Relaxed structures: P2/c ScTaO4(010) on P2/c InTaO4(010)

1 cell of ScTaO4(010) on 1 of InTaO4(010), with [100] along [100]; the film is strained by +1.1% and +0.7% in the plane and −0.7% along its normal. The learned potential PET-MAD placed the film on the substrate, for up to three pairs of terminations. DFT then relaxed up to 6 Å on each side of the interface, with the rest of the substrate held and the rest of the film rigid, and the same atoms of each slab alone.

The interface (8 In, 64 O, 8 Sc and 16 Ta atoms), relaxed in r2SCAN+rVV10:
96
Lattice="4.8373 0 0 0.1197 5.1607 0 0 0 57.6" pbc="T T F"
O 3.59 0.309 6.686
O 1.304 2.278 6.686
In 4.924 3.875 7.223
Ta 2.445 1.293 7.804
O 3.54 2.853 8.323
O 1.474 4.894 8.323
O 3.467 0.305 9.472
O 1.427 2.276 9.471
Ta 2.508 3.87 9.918
In 0.03 1.29 10.724
O 3.744 3.086 11.098
O 1.271 4.654 11.098
O 3.685 0.511 12.453
O 1.212 2.07 12.453
In 0.09 3.87 12.793
Ta 2.449 1.29 13.653
O 3.526 2.906 14.065
O 1.491 4.835 14.065
O 3.466 0.326 15.245
O 1.431 2.255 15.245
Ta 2.508 3.87 15.658
In 0.03 1.29 16.517
O 3.745 3.091 16.858
O 1.272 4.65 16.858
O 3.685 0.511 18.234
O 1.212 2.07 18.234
In 0.09 3.87 18.575
Ta 2.449 1.29 19.435
O 3.526 2.906 19.847
O 1.491 4.835 19.847
O 3.466 0.326 21.027
O 1.431 2.255 21.027
Ta 2.508 3.87 21.439
In 0.03 1.29 22.299
O 3.745 3.091 22.64
O 1.272 4.65 22.64
O 3.686 0.51 24.009
O 1.211 2.071 24.009
In 0.09 3.871 24.353
Ta 2.449 1.291 25.202
O 3.528 2.903 25.622
O 1.489 4.84 25.622
O 3.464 0.324 26.797
O 1.434 2.259 26.797
Ta 2.509 3.872 27.222
In 0.03 1.292 28.051
O 3.76 3.107 28.414
O 1.258 4.638 28.414
O 3.695 0.473 29.746
O 1.203 2.111 29.746
Sc 0.091 3.872 30.084
Ta 2.449 1.293 30.907
O 3.539 2.91 31.296
O 1.48 4.836 31.296
O 3.473 0.33 32.508
O 1.426 2.256 32.508
Ta 2.509 3.873 32.901
Sc 0.031 1.293 33.715
O 3.771 3.069 34.061
O 1.247 4.678 34.061
O 3.71 0.491 35.356
O 1.188 2.096 35.356
Sc 0.09 3.874 35.701
Ta 2.449 1.293 36.523
O 3.533 2.913 36.921
O 1.485 4.835 36.921
O 3.473 0.332 38.124
O 1.425 2.255 38.123
Ta 2.509 3.874 38.522
Sc 0.031 1.293 39.343
O 3.77 3.071 39.688
O 1.248 4.676 39.688
O 3.71 0.491 40.991
O 1.188 2.096 40.991
Sc 0.09 3.874 41.336
Ta 2.449 1.293 42.157
O 3.533 2.913 42.555
O 1.485 4.835 42.555
O 3.473 0.332 43.758
O 1.425 2.255 43.758
Ta 2.509 3.874 44.156
Sc 0.031 1.293 44.977
O 3.77 3.071 45.322
O 1.248 4.676 45.322
O 3.706 0.479 46.601
O 1.189 2.108 46.6
Sc 0.091 3.873 46.986
Ta 2.449 1.295 47.743
O 3.545 2.876 48.188
O 1.464 4.879 48.19
O 1.385 2.318 49.348
O 3.498 0.283 49.352
Ta 2.499 3.879 49.87
Sc 4.86 1.302 50.343
O 3.647 2.869 50.941
O 1.355 4.894 50.941

The strained slab of P2/c ScTaO4(010) alone (32 O, 8 Sc and 8 Ta atoms), relaxed in r2SCAN+rVV10:
48
Lattice="4.8373 0 0 0.1197 5.1607 0 0 0 34.56" pbc="T T F"
O 3.599 0.294 6.677
O 1.305 2.302 6.677
Sc 0.094 3.878 7.252
Ta 2.452 1.298 7.751
O 3.57 2.869 8.26
O 1.454 4.887 8.261
O 3.489 0.301 9.433
O 1.415 2.293 9.433
Ta 2.513 3.877 9.868
Sc 0.034 1.296 10.636
O 3.771 3.065 11.013
O 1.254 4.689 11.014
O 3.714 0.493 12.297
O 1.192 2.099 12.297
Sc 0.095 3.876 12.642
Ta 2.453 1.296 13.463
O 3.537 2.916 13.861
O 1.489 4.838 13.861
O 3.477 0.335 15.064
O 1.429 2.257 15.064
Ta 2.513 3.876 15.462
Sc 0.035 1.296 16.284
O 3.774 3.074 16.629
O 1.252 4.679 16.629
O 3.714 0.493 17.932
O 1.192 2.099 17.932
Sc 0.095 3.876 18.277
Ta 2.453 1.296 19.098
O 3.537 2.916 19.496
O 1.489 4.838 19.496
O 3.477 0.335 20.699
O 1.429 2.257 20.699
Ta 2.513 3.876 21.097
Sc 0.035 1.296 21.918
O 3.774 3.074 22.263
O 1.252 4.679 22.263
O 3.71 0.482 23.542
O 1.193 2.111 23.541
Sc 0.095 3.875 23.927
Ta 2.453 1.298 24.684
O 3.549 2.879 25.129
O 1.468 4.881 25.131
O 3.502 0.286 26.293
O 1.389 2.321 26.289
Ta 2.503 3.882 26.811
Sc 4.864 1.305 27.284
O 3.651 2.872 27.881
O 1.359 4.897 27.882
